Relaxed point defects in ZrNiZn4 (Pmma)

Each is one defect in a periodic cell, named by the atoms that it adds and removes. Nearby atoms may have rearranged, and its site needn't be the most stable one. Unless it was free, the lattice is the bulk crystal's, which may come from another functional.

One Zr vacancy (Ni8Zn32Zr7), relaxed in r2SCAN:
47
Lattice="-6.7173 0 6.59 6.7173 0 6.59 0 8.0339 -6.59" pbc="T T T"
Zn -0.023 8.006 -6.532
Zn -0.43 6.124 -4.585
Zn 2.097 7.935 -3.15
Zr -1.793 8.002 -2.617
Zn 0.507 6.143 -2.179
Ni 1.579 4.049 -1.594
Ni -5.003 8.016 -1.541
Zn 0.351 8.027 -0.381
Zn 3.022 7.993 -0.421
Zn -1.533 6.09 -0.321
Zn -3.321 4.117 -0.073
Zn -0.012 3.87 0.076
Zn -3.304 8.01 0.072
Zn 1.73 5.885 0.248
Zn 1.696 1.919 0.295
Zn -5.025 6.084 0.29
Ni -1.332 8.026 1.38
Ni 4.729 8.029 1.364
Ni -1.735 4.026 1.588
Zn -0.424 1.867 2.024
Zn -3.045 2.045 2.092
Zn -0.278 5.936 2.052
Zn 3.683 5.957 2.098
Zn -2.936 6.184 2.091
Zr 1.728 3.892 2.52
Zr -4.963 4.167 2.531
Zr 1.683 8.006 2.456
Zr -1.59 7.967 3.993
Zr -1.692 4.074 4.072
Zr 5.18 4.086 4.079
Zn 0.386 1.905 4.423
Zn -3.746 2.027 4.52
Zn 3.066 2.047 4.501
Ni -3.601 5.936 4.494
Zn 0.425 5.99 4.509
Zn 2.984 5.961 4.529
Ni 1.618 3.909 5.037
Zn -1.573 1.946 6.254
Zn 4.944 1.923 6.255
Zn -1.829 6.086 6.258
Zn -3.357 3.933 6.486
Zn -0.047 4.146 6.653
Zn 1.677 2.115 6.924
Ni -1.774 3.94 8.183
Zn -2.959 1.799 8.639
Zn -0.307 2.067 8.689
Zn 0.393 1.971 11.113

One Ni vacancy (Ni7Zn32Zr8), relaxed in r2SCAN:
47
Lattice="-6.7173 0 6.59 6.7173 0 6.59 0 8.0339 -6.59" pbc="T T T"
Zn 0.381 6.094 -2.191
Ni 1.679 4.085 -1.604
Zn -1.525 6.086 -0.382
Zn -0.024 3.89 -0.046
Zn -3.335 4.144 -0.046
Zn 1.679 1.908 0.286
Zn 1.679 5.899 0.304
Zn -5.038 6.126 0.286
Ni -1.679 4.017 1.55
Zn -0.457 1.895 1.978
Zn -2.902 6.139 1.978
Zn 6.26 6.139 1.978
Zn -3.051 2.08 2.076
Zn -0.308 5.954 2.076
Zn 3.666 5.954 2.076
Zr 1.679 0 2.511
Zr 1.679 3.84 2.475
Zr -5.038 4.193 2.475
Zr -1.812 0 3.965
Zr -1.679 4.017 4.043
Zr 5.038 4.017 4.043
Zn 0.381 1.94 4.399
Zn 2.978 1.94 4.399
Zn -3.739 6.094 4.399
Zn -3.751 2.039 4.507
Zn 0.393 5.995 4.507
Zn 2.966 5.995 4.507
Ni -5.038 0 5.001
Ni 1.679 3.949 4.986
Zn 0.359 0 6.136
Zn 2.999 0 6.136
Zn -1.525 1.948 6.208
Zn 4.883 1.948 6.208
Zn -1.834 6.086 6.208
Zn -3.335 3.89 6.544
Zn -0.024 4.144 6.544
Zn -3.284 0 6.588
Zn 6.642 0 6.588
Zn 1.679 2.135 6.894
Ni -1.334 0 7.93
Ni 4.692 0 7.93
Ni -1.679 4.017 8.14
Zn -2.902 1.895 8.568
Zn -0.308 2.08 8.666
Zr 1.679 0 9.002
Zr -1.546 0 10.555
Zn 0.393 2.039 11.097

One Zn vacancy (Ni8Zn31Zr8), relaxed in r2SCAN:
47
Lattice="-6.7173 0 6.59 6.7173 0 6.59 0 8.0339 -6.59" pbc="T T T"
Zr 1.68 7.832 -4.087
Zr -1.685 7.983 -2.529
Zn 0.379 5.889 -2.142
Ni 1.68 7.914 -1.577
Zn 0.374 3.913 -0.379
Zn -1.558 5.925 -0.351
Zn -3.297 3.962 0.02
Zn -3.406 7.965 0.008
Zn -5.038 5.888 0.303
Zn 1.68 6.093 0.321
Ni 1.68 1.851 0.386
Ni -1.365 3.967 1.371
Ni -1.683 7.969 1.565
Ni 5.042 7.969 1.565
Zn -0.265 1.885 2.024
Zn 3.624 1.885 2.024
Zn -2.894 2.058 2.025
Zn -2.917 5.87 2.013
Zn 6.276 5.87 2.013
Zn -0.308 6.032 2.087
Zn 3.667 6.032 2.087
Zr 1.68 3.94 2.416
Zr -5.038 3.951 2.549
Zr -1.548 3.957 3.986
Zr 4.907 3.957 3.986
Zr -1.673 7.983 4.061
Zn -3.737 5.889 4.448
Zn 0.39 1.916 4.506
Zn 2.969 1.916 4.506
Zn -3.76 2.008 4.486
Zn 0.388 5.988 4.524
Zn 2.971 5.988 4.524
Ni 1.68 3.951 5.014
Ni 1.68 8.007 4.959
Zn -1.819 2.018 6.233
Zn 5.178 2.018 6.233
Zn -3.732 3.913 6.211
Zn -1.801 5.925 6.239
Zn -0.032 0.065 6.558
Zn 3.391 0.065 6.558
Zn -0.062 3.962 6.61
Zn 0.047 7.965 6.598
Zn 1.68 2.047 6.894
Ni -1.993 3.967 7.961
Zn -0.464 2.058 8.615
Zr 1.68 0.122 9.081
Zn 0.402 2.008 11.076
